Relaxed structures: Si0.875Sn0.125/Si0.96875Ge0.03125 on Si(001)

Each layer is strained to the substrate's lattice, and an alloy is one quasirandom cell.

A superlattice of the two layers (GeSi90Sn5), relaxed in r2SCAN:
96
Lattice="7.682 0 0 0 7.682 0 0 0 33.3285" pbc="T T T"
Si 3.866 3.838 0.74
Si 7.663 3.872 0.702
Si 7.678 7.639 0.724
Si 3.853 7.675 0.761
Si 1.906 3.869 2.034
Si 5.784 3.855 2.125
Si 1.907 7.641 2.096
Si 5.785 7.654 2.128
Si 1.806 1.945 3.333
Si 5.884 1.914 3.45
Si 1.936 5.719 3.484
Si 5.755 5.753 3.544
Si 0.064 1.941 4.865
Sn 3.789 1.938 4.872
Si 0.033 5.731 4.857
Si 3.816 5.719 4.927
Si 0.147 7.664 6.167
Si 0.039 3.853 6.282
Si 3.686 7.571 6.324
Si 3.825 3.923 6.439
Sn 5.803 0.063 7.653
Si 5.816 3.798 7.668
Si 1.885 3.878 7.776
Si 1.865 7.634 7.765
Si 1.81 1.917 9.074
Si 5.894 2.049 9.173
Si 1.891 5.758 9.226
Sn 5.757 5.663 9.353
Sn 3.824 1.946 10.621
Si 0.039 1.953 10.619
Si 0.141 5.754 10.745
Si 3.677 5.749 10.768
Si 0.026 0.015 12.022
Si 0.058 3.847 12.064
Si 3.783 3.927 12.205
Si 3.81 7.607 12.164
Si 5.803 3.887 13.43
Si 5.803 7.646 13.428
Si 1.873 0 13.489
Si 1.874 3.852 13.544
Si 5.873 1.925 14.727
Si 1.802 1.912 14.826
Si 1.886 5.779 14.904
Si 5.792 5.766 14.871
Si 7.652 1.92 16.249
Si 3.847 5.769 16.241
Sn 3.865 1.92 16.26
Si 7.671 5.769 16.285
Si 7.663 0.007 17.641
Si 7.67 3.841 17.636
Si 3.846 3.967 17.729
Si 3.853 7.562 17.735
Si 1.897 3.863 19.033
Si 1.897 7.665 19.025
Si 5.779 3.868 19.051
Si 5.779 7.659 19.061
Si 1.922 1.917 20.374
Si 5.756 1.924 20.392
Si 1.886 5.769 20.416
Si 5.791 5.761 20.443
Si 0.005 1.918 21.752
Si 3.833 1.918 21.756
Si 0.007 5.766 21.814
Si 3.831 5.766 21.757
Si 3.838 0.001 23.133
Si 0.026 3.828 23.129
Si 3.814 3.841 23.112
Si 0.001 0.014 23.151
Si 1.924 0.004 24.508
Si 5.757 0.004 24.508
Si 1.924 3.836 24.506
Ge 5.757 3.837 24.506
Si 1.924 1.92 25.874
Si 5.759 1.896 25.897
Si 1.921 5.761 25.869
Si 5.762 5.785 25.892
Si 0.007 1.915 27.244
Si 3.835 1.915 27.243
Si 0.006 5.763 27.245
Si 3.836 5.763 27.244
Si 3.832 0.002 28.607
Si 0.003 3.838 28.608
Si 3.84 3.835 28.603
Si 0.011 7.681 28.613
Si 1.926 0.001 29.985
Si 5.759 0.003 29.956
Si 1.926 3.834 29.976
Si 5.759 3.832 29.966
Si 5.765 1.911 31.336
Si 1.935 5.757 31.335
Si 5.75 5.764 31.308
Si 1.922 1.918 31.355
Si 3.853 1.911 32.713
Si 7.676 1.911 32.717
Si 3.856 5.761 32.708
Si 7.67 5.761 32.65
